Relaxed surfaces of Ga5Sc3O12 (P21/m)

Miller indices refer to the conventional cell with roughly a = 25.3 Å, b = 3.1 Å, c = 5.9 Å, beta = 102.6°. A slab's termination, or an adsorbate's site, needn't be the most stable one. Unless it was free, the lattice is the bulk crystal's, which may come from another functional.

A (100) slab (10 Ga, 24 O and 6 Sc atoms), relaxed in r2SCAN:
40
Lattice="3.1381 0 0 0 5.9171 0 0 0 37.6216" pbc="T T F"
O 0.785 2.448 7.546
O 0.785 5.131 7.575
Sc 2.354 3.785 7.798
Ga 0.785 0.837 8.438
O 2.354 0.853 9.473
O 2.354 3.755 9.82
Ga 0.785 3.8 10.809
Sc 2.354 0.78 11.566
O 0.785 5.41 11.649
O 0.785 2.252 11.806
O 2.354 1.019 13.758
O 2.354 3.806 13.933
Sc 0.785 2.501 13.968
Ga 2.354 5.41 14.813
O 0.785 5.461 15.808
O 0.785 2.404 16.035
Ga 2.354 2.447 17.023
Ga 0.785 5.313 17.734
O 2.354 4.113 17.81
O 2.354 0.802 17.917
O 0.785 5.518 19.705
O 0.785 2.207 19.812
Ga 2.354 1.006 19.888
Ga 0.785 3.872 20.599
O 2.354 3.915 21.586
O 2.354 0.858 21.813
Ga 0.785 0.909 22.809
O 0.785 2.513 23.688
Sc 2.354 3.818 23.653
O 0.785 5.301 23.864
O 2.354 4.067 25.816
O 2.354 0.91 25.972
Sc 0.785 5.539 26.056
Ga 2.354 2.52 26.812
O 0.785 2.565 27.802
O 0.785 5.466 28.149
Ga 2.354 5.482 29.184
Sc 0.785 2.535 29.824
O 2.354 1.189 30.046
O 2.354 3.872 30.075

A (100) slab (10 Ga, 24 O and 6 Sc atoms), relaxed in r2SCAN:
40
Lattice="3.1381 0 0 0 5.9171 0 0 0 37.7865" pbc="T T F"
O 0.785 2.19 7.516
O 0.785 5.607 7.488
Ga 2.354 0.935 7.757
Ga 0.785 3.904 8.277
O 2.354 3.918 9.293
O 2.354 0.902 9.65
Ga 0.785 0.953 10.624
Sc 2.354 3.852 11.39
O 0.785 2.562 11.472
O 0.785 5.324 11.629
O 2.354 4.09 13.571
O 2.354 0.943 13.758
Sc 0.785 5.562 13.793
Ga 2.354 2.558 14.617
O 0.785 2.61 15.613
O 0.785 5.452 15.879
Ga 2.354 5.504 16.871
O 2.354 1.199 17.732
Sc 0.785 2.493 17.706
O 2.354 3.975 17.919
O 0.785 2.746 19.867
Sc 2.354 4.228 20.081
O 0.785 5.522 20.054
Ga 0.785 1.217 20.916
O 2.354 1.27 21.907
O 2.354 4.112 22.174
Ga 0.785 4.163 23.17
Sc 2.354 1.159 23.993
O 0.785 5.778 24.028
O 0.785 2.632 24.216
O 2.354 1.397 26.158
O 2.354 4.159 26.315
Sc 0.785 2.87 26.396
Ga 2.354 5.768 27.162
O 0.785 5.82 28.136
O 0.785 2.803 28.494
Ga 2.354 2.817 29.509
Ga 0.785 5.787 30.029
O 2.354 1.114 30.299
O 2.354 4.532 30.27
